Relaxed structures from a DFT study of Si substituting for Ni at the coincidence interface of Pnma NiSi(010) with Ta-terminated WC-type TaN(0001)

They can include metastable forms and reference structures, such as a clean host or a free molecule. Learned potentials proposed many of the starting structures, and made any amorphous part.

A periodic cell (N57Ni71Si73Ta76), relaxed in r2SCAN with the first 58 atoms held:
277
Lattice="5.1101 5.5699 0 -15.3303 11.1397 0 -0.7997 1.3897 23.2833" pbc="T T T"
Ni -5.706 10.782 0.133
Si 3.203 4.311 0.188
Ni 1.537 6.147 0.25
Si -11.714 9.911 0.244
Ni -13.407 11.469 0.21
Si -9.02 13.521 0.212
Ni -1.057 0.913 0.331
Si 0.641 2.353 0.281
Si -1.726 4.547 0.31
Si -9.802 7.371 0.289
Si -7.123 8.72 0.261
Ni -8.191 11.133 0.304
Ni -10.764 12.067 0.304
Ni -5.947 6.6 0.428
Ni -0.877 6.773 0.406
Si -4.217 8.342 0.368
Si -1.801 9.191 0.352
Ni -3.2 11.145 0.428
Ni -3.438 6.082 0.469
Si 0.846 8.458 0.471
N -1.903 2.437 19.924
N 2.139 5.364 19.903
N 0.242 7.666 19.917
N -12.416 11.509 19.925
N -9.488 11.824 19.906
N -6.497 12.125 19.926
N -14.309 13.854 19.919
N -11.359 14.149 19.904
N -8.415 14.457 19.9
N -10.294 16.795 19.917
N -3.801 4.75 19.964
N -0.84 5.051 19.951
N -5.695 7.109 19.98
N -2.747 7.384 19.996
N -10.554 9.184 19.959
N -7.588 9.476 19.951
N -4.634 9.766 19.971
N -1.7 10.045 20.001
N -3.565 12.411 19.983
Ta 1.862 7.042 21.324
Ta -7.904 11.197 21.326
Ta -9.766 13.466 21.331
Ta -0.34 1.745 21.382
Ta 0.819 4.392 21.363
Ta -4.139 6.348 21.449
Ta -1.116 6.737 21.421
Ta -5.986 8.781 21.414
Ta -0.087 9.301 21.376
Ta -4.951 11.445 21.409
Ta -12.706 13.131 21.354
Ta -6.839 13.784 21.362
Ta -11.604 15.769 21.408
Ta -8.736 16.132 21.385
Ta -2.147 4.115 21.474
Ta -7.13 6.185 21.466
Ta -8.928 8.512 21.467
Ta -3.072 9.076 21.471
Ta -10.824 10.837 21.452
Ni -10.8 14.224 1.746
Si -7.123 12.456 1.808
Si -12.505 12.716 1.825
Si -9.955 16.376 1.752
Ni -0.777 3.149 1.948
Ni 1.778 3.719 1.895
Si 0.142 5.346 1.934
Si -9.843 10.751 1.917
Ni -8.217 14.829 1.858
Si 2.619 7.217 1.952
Ni -10.763 8.621 1.97
Ni -3.25 3.9 2.144
Si -4.977 5.385 2.105
Si -7.447 6.957 2.128
Ni -5.745 8.604 2.124
Si -2.353 7.153 2.161
Ni -0.653 8.701 2.223
Ni -8.217 9.205 2.197
Si -4.838 10.789 2.186
Ni -3.183 9.303 2.258
Ni -0.758 0.944 3.454
Si 0.931 2.446 3.549
Si 3.486 4.319 3.451
Ni -13.491 11.405 3.506
Ni -10.901 12.102 3.486
Si -9.214 13.603 3.494
Ni 1.798 5.873 3.621
Si -11.785 9.906 3.566
Ni -8.34 11.413 3.622
Si -1.594 4.412 3.704
Si -9.281 7.984 3.728
Ni -3.312 5.885 3.815
Ni -0.732 6.573 3.758
Si 0.955 8.089 3.785
Si -6.68 9.851 3.802
Ni -5.838 12.062 3.769
Ni -5.86 6.537 3.887
Si -4.202 8.061 3.864
Si -1.589 9.929 3.874
Ni -3.297 11.388 3.866
Ni -10.857 14.209 5.144
Si -10 16.394 5.134
Ni -0.607 3.084 5.249
Ni 1.938 3.732 5.219
Si 2.83 7.143 5.237
Si -10.009 10.833 5.22
Si -12.527 12.687 5.157
Ni -8.312 14.885 5.21
Si 0.275 5.268 5.339
Ni -10.895 8.641 5.318
Si -7.488 12.71 5.29
Ni -3.162 3.772 5.423
Ni -8.342 9.298 5.366
Si -4.878 5.258 5.512
Si -7.458 7.127 5.511
Si -2.316 7.146 5.461
Ni -0.622 8.651 5.5
Ni -3.206 9.299 5.54
Si -4.918 10.786 5.473
Ni -5.772 8.624 5.563
Ni -0.686 0.966 6.818
Ni -13.495 11.432 6.829
Si 0.959 2.505 6.929
Ni 1.929 5.859 6.923
Ni -8.481 11.431 6.941
Ni -10.976 12.112 6.88
Si -9.313 13.652 6.876
Si -11.781 15.425 6.878
Si -1.476 4.377 6.991
Ni -0.622 6.554 7.045
Si -9.375 8.028 7.028
Si -11.813 9.907 6.962
Ni -5.961 12.129 7.017
Ni -3.231 5.837 7.115
Si 1.072 8.048 7.104
Ni -3.289 11.377 7.131
Ni -5.846 6.509 7.207
Si -4.168 8.037 7.241
Si -6.842 9.888 7.152
Si -1.6 9.857 7.238
Si -10.011 16.442 8.443
Ni -8.326 14.934 8.53
Ni 2.005 3.706 8.564
Si 3.007 7.063 8.599
Si -10.046 10.913 8.608
Si -4.967 10.945 8.618
Si -12.54 12.645 8.551
Si -7.65 12.727 8.632
Ni -10.831 14.204 8.596
Ni -0.488 3.243 8.659
Ni -3.007 3.74 8.693
Si 0.51 5.396 8.729
Si -2.18 7.033 8.722
Ni -8.465 9.213 8.68
Si -4.803 5.217 8.815
Si -7.536 7.117 8.813
Ni -11.022 8.637 8.78
Ni -0.482 8.586 8.8
Ni -5.855 8.722 8.929
Ni -3.287 9.278 8.964
Ni -13.653 11.484 10.165
Ni -3.15 5.63 10.406
Ni 2.297 5.601 10.414
Ni -5.915 6.557 10.415
Ni -11.111 12.156 10.364
Si 0.852 2.595 10.476
Si -1.069 4.684 10.539
Si -9.724 7.693 10.508
Si -4.152 7.775 10.529
Si -12.076 9.937 10.518
Ni -3.264 11.423 10.503
Ni -6.396 11.883 10.484
Si -12.07 14.556 10.499
Si -9.473 14.715 10.484
Ni -1.754 2.457 10.644
Si 4.508 6.005 10.594
Ni 0.137 6.672 10.59
Si -1.42 10.006 10.613
Si -8.801 12.159 10.642
Si 1.155 8.772 10.667
Si -7.447 9.633 10.663
Ni -9.768 9.952 10.691
Si -4.98 10.007 10.741
Ni -1.973 7.866 10.771
Ta -12.734 13.173 12.634
Ta 0.723 4.398 12.653
Ta 1.795 6.986 12.702
Ta -5.966 8.747 12.74
Ta -3.077 9.146 12.737
Ta -13.804 10.524 12.689
Ta -9.751 13.476 12.719
Ta -6.705 13.802 12.656
Ta -11.651 15.83 12.735
Ta -0.357 1.762 12.793
Ta -2.319 4.085 12.761
Ta -7.062 6.115 12.781
Ta -4.112 6.417 12.783
Ta -1.192 6.625 12.78
Ta -8.834 8.527 12.801
Ta -0.135 9.32 12.782
Ta -10.814 10.912 12.771
Ta -7.82 11.169 12.794
Ta -4.897 11.502 12.807
N -1.951 2.409 14.194
N 1.019 2.726 14.175
N -3.862 4.757 14.235
N -0.883 5.029 14.204
N 2.088 5.354 14.164
N -5.697 7.102 14.23
N -2.772 7.409 14.214
N 0.184 7.66 14.197
N -10.513 9.19 14.185
N -7.537 9.479 14.244
N -4.639 9.771 14.23
N -1.702 10.047 14.233
N -12.428 11.51 14.164
N -9.431 11.818 14.206
N -6.479 12.133 14.222
N -11.365 14.149 14.155
N -8.357 14.458 14.155
N -10.274 16.79 14.188
N -8.636 6.836 14.253
Ta -0.331 1.738 15.62
Ta -2.226 4.072 15.636
Ta 0.742 4.372 15.594
Ta -1.153 6.71 15.641
Ta 1.812 7.008 15.609
Ta -0.076 9.348 15.65
Ta -10.811 10.841 15.621
Ta -7.844 11.142 15.643
Ta -12.702 13.175 15.586
Ta -9.734 13.479 15.602
Ta -6.77 13.782 15.606
Ta -11.628 15.809 15.603
Ta -8.663 16.112 15.598
Ta -7.054 6.139 15.669
Ta -4.105 6.424 15.659
Ta -8.922 8.498 15.655
Ta -5.971 8.782 15.655
Ta -3.03 9.065 15.655
Ta -4.891 11.427 15.661
N 2.094 5.35 17.043
N -12.426 11.518 17.045
N -14.307 13.861 17.044
N -11.353 14.153 17.036
N -8.388 14.457 17.042
N -10.274 16.787 17.048
N -1.94 2.423 17.061
N -3.829 4.761 17.093
N -0.867 5.053 17.073
N -5.705 7.113 17.107
N -2.755 7.403 17.101
N 0.205 7.693 17.075
N -10.542 9.182 17.069
N -7.578 9.469 17.089
N -4.625 9.756 17.101
N -1.677 10.042 17.107
N -9.466 11.816 17.057
N -6.501 12.119 17.074
N -3.546 12.403 17.105
Ta -0.327 1.744 18.496
Ta -2.208 4.082 18.532
Ta 0.753 4.377 18.496
Ta -1.138 6.715 18.53
Ta 1.83 7.015 18.489
Ta -8.934 8.497 18.543
Ta -5.977 8.778 18.543
Ta -0.061 9.352 18.532
Ta -10.822 10.835 18.515
Ta -7.859 11.133 18.504
Ta -4.9 11.425 18.538
Ta -12.703 13.177 18.483
Ta -9.747 13.477 18.478
Ta -6.783 13.777 18.505
Ta -11.625 15.814 18.491
Ta -8.667 16.111 18.493
Ta -7.055 6.138 18.562
Ta -4.096 6.422 18.555
Ta -3.02 9.063 18.561

A slab (N57Ni71Si73Ta76), relaxed in r2SCAN with the first 58 atoms held:
277
Lattice="5.1101 5.5699 0 -15.3303 11.1397 0 0 0 34.4" pbc="T T F"
N -0.074 0.085 13.691
N -1.903 2.437 13.698
N 1.021 2.714 13.693
N -3.801 4.75 13.738
N -0.84 5.051 13.725
N 2.139 5.364 13.677
N 0.242 7.666 13.691
N -10.554 9.184 13.733
N -7.588 9.476 13.725
N -4.634 9.766 13.745
N -12.416 11.509 13.699
N -9.488 11.824 13.68
N -6.497 12.125 13.7
N -11.359 14.149 13.678
N -8.415 14.457 13.674
N -8.675 6.841 13.757
N -5.695 7.109 13.754
N -2.747 7.384 13.77
N -1.7 10.045 13.775
Ta 0.819 4.392 15.137
Ta 1.862 7.042 15.098
Ta -7.904 11.197 15.1
Ta -12.706 13.131 15.128
Ta -9.766 13.466 15.105
Ta -6.839 13.784 15.136
Ta -0.34 1.745 15.156
Ta -2.147 4.115 15.248
Ta 3.726 4.629 15.182
Ta -7.13 6.185 15.24
Ta -4.139 6.348 15.224
Ta -1.116 6.737 15.195
Ta -8.928 8.512 15.241
Ta -5.986 8.781 15.188
Ta -3.072 9.076 15.245
Ta -0.087 9.301 15.15
Ta -13.846 10.562 15.159
Ta -10.824 10.837 15.226
Ta -4.951 11.445 15.183
Si 2.403 5.701 17.246
Ni -6.505 12.171 17.19
Ni 1.123 1.718 17.268
Si -0.159 3.743 17.339
Ni 0.737 7.537 17.307
Si -10.601 8.76 17.346
Si -7.922 10.109 17.319
Si -12.514 11.301 17.301
Si -9.82 14.911 17.269
Ni -1.857 2.303 17.388
Si -2.525 5.937 17.367
Si -5.017 9.732 17.426
Si -2.6 10.581 17.409
Ni -8.991 12.522 17.361
Ni -11.563 13.456 17.361
Si -5.064 4.278 17.529
Ni -9.11 6.964 17.486
Ni -4.237 7.472 17.526
Ni -6.747 7.99 17.485
Ni -1.676 8.162 17.463
Si 0.261 6.024 4.599
Ta -0.309 1.74 6.509
Ta -5.155 3.815 6.537
Ta -2.193 4.081 6.516
Ta 0.772 4.339 6.487
Ta 3.746 4.654 6.502
Ta -7.036 6.143 6.543
Ta -4.104 6.447 6.544
Ta -1.198 6.77 6.529
Ta 1.844 7.032 6.479
Ta -8.912 8.482 6.531
Ta -5.968 8.782 6.544
Ta -3.027 9.086 6.548
Ta -13.751 10.524 6.503
Ta -10.793 10.816 6.51
Ta -7.834 11.116 6.523
Ta -4.882 11.419 6.535
Ta -12.681 13.151 6.503
Ta -9.712 13.453 6.505
Ta -6.755 13.751 6.518
N -0.045 0.075 7.969
N -1.928 2.437 7.965
N 1.034 2.699 7.971
N -3.827 4.776 7.998
N -0.864 5.068 7.97
N 2.109 5.355 7.959
N -8.654 6.825 8.009
N -5.701 7.119 8.018
N -2.772 7.428 8.015
N 0.213 7.711 7.981
N -10.53 9.165 7.99
N -7.574 9.459 8.003
N -4.621 9.758 8.014
N -1.669 10.058 8.01
N -12.415 11.508 7.973
N -9.455 11.8 7.98
N -6.497 12.097 7.995
N -11.336 14.146 7.967
N -8.378 14.44 7.976
Ta -0.329 1.742 9.382
Ta -5.175 3.797 9.415
Ta -2.214 4.092 9.398
Ta 0.748 4.383 9.377
Ta 3.707 4.673 9.376
Ta -7.056 6.143 9.43
Ta -4.101 6.435 9.428
Ta -1.14 6.729 9.405
Ta 1.822 7.022 9.378
Ta -8.934 8.486 9.413
Ta -5.979 8.78 9.424
Ta -3.024 9.077 9.431
Ta -13.774 10.534 9.382
Ta -10.816 10.828 9.39
Ta -7.858 11.123 9.399
Ta -4.901 11.419 9.416
Ta -12.698 13.172 9.379
Ta -9.739 13.466 9.38
Ta -6.781 13.762 9.394
N -0.055 0.082 10.824
N -1.934 2.432 10.829
N 1.022 2.723 10.821
N -0.863 5.067 10.843
N 2.098 5.359 10.819
N 0.212 7.702 10.845
N -10.543 9.172 10.848
N -12.425 11.512 10.83
N -9.471 11.805 10.834
N -6.507 12.105 10.846
N -11.351 14.154 10.821
N -8.392 14.449 10.827
N -3.821 4.771 10.864
N -8.66 6.828 10.873
N -5.706 7.115 10.879
N -2.749 7.41 10.875
N -7.587 9.461 10.859
N -4.627 9.756 10.874
N -1.674 10.049 10.882
Ta -0.326 1.746 12.268
Ta -5.168 3.787 12.302
Ta -2.205 4.087 12.302
Ta 0.755 4.381 12.27
Ta 3.706 4.676 12.266
Ta -7.055 6.138 12.332
Ta -4.093 6.426 12.327
Ta -1.135 6.719 12.301
Ta 1.833 7.02 12.261
Ta -8.935 8.493 12.313
Ta -5.978 8.777 12.315
Ta -3.019 9.066 12.333
Ta -13.778 10.54 12.271
Ta -10.822 10.83 12.29
Ta -7.861 11.127 12.274
Ta -4.901 11.422 12.307
Ta -12.703 13.176 12.262
Ta -9.748 13.473 12.255
Ta -6.784 13.772 12.281
Si -0.541 1.049 18.806
Ni 3.729 4.47 18.805
Si 2.026 2.963 18.885
Ni -14.126 10.649 18.919
Si -7.947 13.869 18.875
Si -3.296 3.023 19.012
Ni -1.583 4.526 19.004
Ni 0.973 5.101 18.958
Si -0.662 6.723 18.985
Ni -11.556 10.018 19.033
Si -10.638 12.155 18.985
Ni -4.054 5.275 19.212
Si -5.77 6.768 19.156
Si -8.245 8.362 19.183
Si -3.162 8.539 19.214
Ni -6.542 10.013 19.183
Si -5.628 12.198 19.241
Ni -1.457 10.082 19.283
Ni -9.007 10.618 19.261
Ni -3.981 10.696 19.323
Ni -1.571 2.315 20.519
Si 2.683 5.688 20.516
Ni 1.036 1.65 20.559
Si 0.112 3.818 20.602
Si -12.574 11.308 20.63
Ni -11.7 13.503 20.555
Si -10.009 15.007 20.567
Ni 0.985 7.236 20.677
Ni -9.133 12.828 20.702
Si -4.966 3.873 20.834
Si -2.4 5.778 20.766
Ni -1.545 7.938 20.809
Si -10.071 9.397 20.79
Ni -6.632 13.484 20.819
Si -7.496 5.754 20.927
Ni -9.201 7.229 20.925
Ni -4.109 7.264 20.877
Ni -6.659 7.926 20.929
Si -4.998 9.438 20.906
Si -7.464 11.282 20.851
Si -0.588 1.063 22.202
Si 1.993 2.917 22.227
Ni 3.668 4.447 22.212
Si -3.112 2.917 22.312
Ni -1.433 4.432 22.319
Ni 1.107 5.103 22.264
Ni -14.214 10.726 22.278
Si -10.801 12.265 22.306
Si -0.562 6.629 22.401
Ni -11.672 10.064 22.394
Ni -9.125 10.727 22.413
Si -8.243 14.127 22.375
Ni -3.983 5.127 22.465
Si -3.119 8.519 22.52
Si -5.713 12.223 22.539
Si -5.676 6.636 22.552
Si -8.247 8.546 22.553
Ni -6.553 10.04 22.588
Ni -1.431 10.018 22.555
Ni -4.013 10.7 22.563
Ni 1.012 1.689 23.93
Ni -1.509 2.311 23.894
Si 2.697 5.642 23.924
Si 0.164 3.852 23.967
Ni 1.07 7.205 23.994
Si -12.606 11.348 24.025
Ni -9.219 12.875 24.006
Ni -11.787 13.531 23.954
Si -10.103 15.062 23.96
Si -4.874 3.835 24.149
Si -2.352 5.706 24.061
Ni -1.462 7.887 24.135
Si -10.123 9.468 24.097
Si -7.537 5.744 24.212
Ni -4.043 7.197 24.16
Ni -9.224 7.256 24.18
Ni -6.636 7.903 24.216
Si -7.572 11.337 24.176
Ni -6.683 13.533 24.16
Si -4.939 9.409 24.252
Si -0.677 1.011 25.521
Si -2.93 2.892 25.608
Ni 3.593 4.413 25.623
Ni -1.329 4.51 25.64
Ni 1.128 5.072 25.618
Ni -14.22 10.772 25.587
Ni -1.354 10.005 25.745
Ni -9.18 10.722 25.701
Si -10.721 12.431 25.669
Si -8.331 14.209 25.705
Si 1.889 2.806 25.775
Si -3.042 8.497 25.754
Si -8.279 8.591 25.829
Ni -6.585 10.039 25.76
Ni -11.714 10.169 25.813
Si -5.727 12.214 25.804
Ni -3.931 5.035 25.876
Si -5.649 6.565 25.855
Si -0.432 6.719 25.878
Ni -3.999 10.683 25.92
Ni 1.393 7.118 27.23
Ni 0.671 1.412 27.305
Si -2.257 5.959 27.319
Ni -4.052 7.218 27.279
Ni -9.252 7.3 27.338
Ni -6.622 7.935 27.289
Si -12.618 11.633 27.336
Ni -6.858 13.485 27.307
Ni -11.655 13.74 27.313
Si 0.056 3.698 27.421
Si 0.1 9.036 27.375
Si -10.155 9.362 27.447
Si -10.38 15.86 27.547
Si 2.312 4.904 27.61
Si -7.499 5.834 27.555
Si -8.037 11.433 27.644
Ni -2.507 3.724 27.682
Si -4.766 9.276 27.734
Ni -2.386 9.169 27.798
Ni -5.877 11.17 27.819
Ni -10.347 11.585 27.753
Si -1.529 1.645 27.851
Si -9.303 13.648 27.851

A slab (N57Ni71Si73Ta76), relaxed in r2SCAN with the first 58 atoms held:
277
Lattice="5.1101 5.5699 0 -15.3303 11.1397 0 0 0 34.4" pbc="T T F"
N -0.074 0.085 13.691
N -1.903 2.437 13.698
N 1.021 2.714 13.693
N -3.801 4.75 13.738
N -0.84 5.051 13.725
N 2.139 5.364 13.677
N 0.242 7.666 13.691
N -10.554 9.184 13.733
N -7.588 9.476 13.725
N -4.634 9.766 13.745
N -12.416 11.509 13.699
N -9.488 11.824 13.68
N -6.497 12.125 13.7
N -11.359 14.149 13.678
N -8.415 14.457 13.674
N -8.675 6.841 13.757
N -5.695 7.109 13.754
N -2.747 7.384 13.77
N -1.7 10.045 13.775
Ta 0.819 4.392 15.137
Ta 1.862 7.042 15.098
Ta -7.904 11.197 15.1
Ta -12.706 13.131 15.128
Ta -9.766 13.466 15.105
Ta -6.839 13.784 15.136
Ta -0.34 1.745 15.156
Ta -2.147 4.115 15.248
Ta 3.726 4.629 15.182
Ta -7.13 6.185 15.24
Ta -4.139 6.348 15.224
Ta -1.116 6.737 15.195
Ta -8.928 8.512 15.241
Ta -5.986 8.781 15.188
Ta -3.072 9.076 15.245
Ta -0.087 9.301 15.15
Ta -13.846 10.562 15.159
Ta -10.824 10.837 15.226
Ta -4.951 11.445 15.183
Si 2.403 5.701 17.246
Ni -6.505 12.171 17.19
Ni 1.123 1.718 17.268
Si -0.159 3.743 17.339
Ni 0.737 7.537 17.307
Si -10.601 8.76 17.346
Si -7.922 10.109 17.319
Si -12.514 11.301 17.301
Si -9.82 14.911 17.269
Ni -1.857 2.303 17.388
Si -2.525 5.937 17.367
Si -5.017 9.732 17.426
Si -2.6 10.581 17.409
Ni -8.991 12.522 17.361
Ni -11.563 13.456 17.361
Si -5.064 4.278 17.529
Ni -9.11 6.964 17.486
Ni -4.237 7.472 17.526
Ni -6.747 7.99 17.485
Ni -1.676 8.162 17.463
Ta -0.317 1.745 6.504
Ta -5.16 3.798 6.535
Ta -2.203 4.093 6.522
Ta 0.757 4.385 6.508
Ta 3.72 4.674 6.5
Ta -7.036 6.136 6.544
Ta -4.082 6.434 6.542
Ta -1.127 6.73 6.529
Ta 1.832 7.024 6.513
Ta -8.913 8.476 6.529
Ta -5.958 8.771 6.54
Ta -3.004 9.069 6.544
Ta -13.758 10.533 6.501
Ta -10.796 10.822 6.509
Ta -7.837 11.113 6.519
Ta -4.88 11.408 6.534
Ta -12.684 13.173 6.5
Ta -9.722 13.462 6.502
Ta -6.761 13.753 6.514
N -0.048 0.083 7.969
N -1.935 2.432 7.981
N 1.026 2.723 7.971
N -3.819 4.775 8.005
N -0.861 5.069 7.99
N 2.1 5.362 7.974
N -8.652 6.82 8.007
N -5.698 7.114 8.014
N -2.743 7.412 8.011
N 0.214 7.707 7.996
N -10.532 9.165 7.986
N -7.575 9.456 7.999
N -4.619 9.752 8.011
N -1.666 10.049 8.014
N -12.418 11.513 7.971
N -9.458 11.803 7.977
N -6.498 12.096 7.99
N -11.344 14.153 7.967
N -8.382 14.444 7.972
Ta -0.329 1.746 9.38
Ta -5.173 3.797 9.415
Ta -2.214 4.091 9.402
Ta 0.746 4.385 9.385
Ta 3.705 4.677 9.376
Ta -7.054 6.139 9.427
Ta -4.097 6.434 9.424
Ta -1.139 6.729 9.409
Ta 1.821 7.023 9.388
Ta -8.934 8.484 9.41
Ta -5.976 8.777 9.42
Ta -3.021 9.071 9.427
Ta -13.776 10.539 9.378
Ta -10.817 10.83 9.387
Ta -7.858 11.123 9.395
Ta -4.899 11.416 9.414
Ta -12.701 13.177 9.376
Ta -9.742 13.469 9.376
Ta -6.782 13.762 9.39
N -0.055 0.083 10.824
N -1.933 2.433 10.835
N 1.022 2.723 10.825
N 2.099 5.359 10.825
N -10.544 9.173 10.845
N -12.426 11.514 10.828
N -9.472 11.806 10.831
N -6.507 12.104 10.843
N -11.352 14.155 10.82
N -8.392 14.45 10.824
N -3.821 4.771 10.867
N -0.863 5.066 10.851
N -8.66 6.827 10.871
N -5.705 7.114 10.878
N -2.748 7.409 10.877
N 0.211 7.704 10.851
N -7.586 9.46 10.856
N -4.627 9.754 10.873
N -1.673 10.048 10.881
Ta -0.326 1.747 12.269
Ta -5.168 3.787 12.303
Ta -2.205 4.087 12.304
Ta 0.755 4.381 12.273
Ta 3.706 4.676 12.267
Ta -7.055 6.138 12.331
Ta -4.093 6.426 12.326
Ta -1.135 6.72 12.303
Ta 1.833 7.02 12.264
Ta -8.935 8.492 12.311
Ta -5.978 8.777 12.313
Ta -3.019 9.066 12.332
Ta -13.778 10.54 12.27
Ta -10.822 10.831 12.289
Ta -7.861 11.127 12.272
Ta -4.901 11.421 12.305
Ta -12.703 13.177 12.261
Ta -9.748 13.473 12.253
Ta -6.784 13.772 12.279
Si -0.547 1.053 18.803
Ni 3.73 4.473 18.802
Si 2.021 2.976 18.874
Ni -14.126 10.657 18.907
Si -7.911 13.853 18.855
Si -3.302 3.028 19.014
Ni -1.589 4.532 19.006
Ni 0.964 5.109 18.954
Si -0.67 6.731 18.991
Ni -11.549 10.013 19.03
Si -10.633 12.144 18.972
Ni -4.06 5.278 19.217
Si -5.769 6.776 19.166
Si -8.228 8.347 19.193
Si -3.165 8.527 19.223
Ni -6.531 10.001 19.184
Si -5.613 12.188 19.241
Ni -1.457 10.081 19.284
Ni -8.996 10.608 19.263
Ni -3.973 10.687 19.323
Ni 1.032 1.655 20.539
Ni -1.581 2.325 20.52
Si 2.675 5.701 20.505
Ni -11.697 13.506 20.528
Si -10 14.997 20.541
Si 0.1 3.827 20.598
Si -12.575 11.316 20.605
Ni 0.978 7.245 20.679
Ni -9.119 12.818 20.668
Si -2.413 5.773 20.781
Ni -1.549 7.939 20.817
Si -10.055 9.372 20.777
Si -7.447 11.268 20.848
Ni -6.619 13.465 20.823
Si -4.974 3.885 20.85
Si -7.486 5.737 20.944
Ni -9.184 7.213 20.938
Ni -4.115 7.26 20.905
Si -4.987 9.441 20.925
Ni -6.647 7.914 20.958
Si -0.59 1.064 22.184
Si 2 2.923 22.191
Ni 3.67 4.451 22.181
Ni -14.212 10.727 22.241
Si -3.123 2.925 22.323
Ni -1.442 4.441 22.342
Ni 1.104 5.109 22.252
Ni -11.667 10.056 22.349
Si -10.788 12.258 22.268
Si -8.256 14.131 22.336
Si -0.57 6.635 22.407
Ni -9.118 10.72 22.384
Ni -3.995 5.123 22.503
Si -3.114 8.514 22.542
Si -5.688 12.199 22.537
Si -5.688 6.632 22.606
Si -8.229 8.526 22.576
Ni -6.547 10.023 22.604
Ni -1.429 10.018 22.586
Ni -3.992 10.688 22.608
Ni 1.028 1.67 23.879
Ni -1.502 2.307 23.887
Si 0.194 3.816 23.929
Si 2.7 5.634 23.908
Ni -11.782 13.528 23.905
Si -10.101 15.064 23.919
Ni 1.067 7.194 23.997
Si -12.587 11.346 23.971
Ni -9.231 12.885 23.98
Si -2.367 5.707 24.095
Si -10.13 9.48 24.062
Si -7.587 11.353 24.144
Ni -6.688 13.543 24.09
Si -4.903 3.852 24.218
Ni -9.21 7.242 24.192
Ni -4.048 7.209 24.201
Ni -1.464 7.896 24.151
Si -7.502 5.69 24.32
Ni -6.628 7.867 24.319
Si -4.962 9.407 24.277
Si -0.643 0.993 25.479
Ni -14.197 10.764 25.525
Si -2.931 2.82 25.61
Ni -1.327 4.42 25.591
Ni 3.618 4.396 25.581
Ni 1.157 4.988 25.604
Si -10.743 12.459 25.649
Ni -9.197 10.765 25.672
Si -8.31 14.213 25.663
Si 1.929 2.75 25.751
Si -0.413 6.577 25.765
Si -3.037 8.531 25.791
Si -8.359 8.649 25.789
Ni -6.637 10.073 25.793
Ni -11.711 10.195 25.763
Si -5.78 12.261 25.775
Ni -4.05 10.709 25.924
Ni -3.901 5.021 25.954
Si -5.569 6.568 25.995
Ni -1.347 9.99 26.004
Ni 1.446 6.992 27.222
Ni -6.749 7.954 27.244
Ni 0.706 1.358 27.273
Ni -9.341 7.394 27.312
Si -12.572 11.643 27.338
Ni -6.883 13.556 27.306
Ni -11.618 13.796 27.332
Si 0.052 3.607 27.396
Si -2.183 5.734 27.393
Ni -3.892 7.31 27.423
Ni -1.361 7.788 27.413
Si -4.664 3.474 27.518
Si -5.021 9.301 27.52
Si -10.205 9.448 27.459
Si -10.331 15.851 27.491
Si 2.312 4.75 27.625
Si -7.648 5.926 27.586
Si -8.03 11.505 27.569
Ni -2.371 3.554 27.72
Ni -5.886 11.283 27.836
Ni -10.308 11.666 27.756
Si -1.492 1.426 27.863
Si -9.248 13.706 27.881
Si -2.624 9.299 28.357
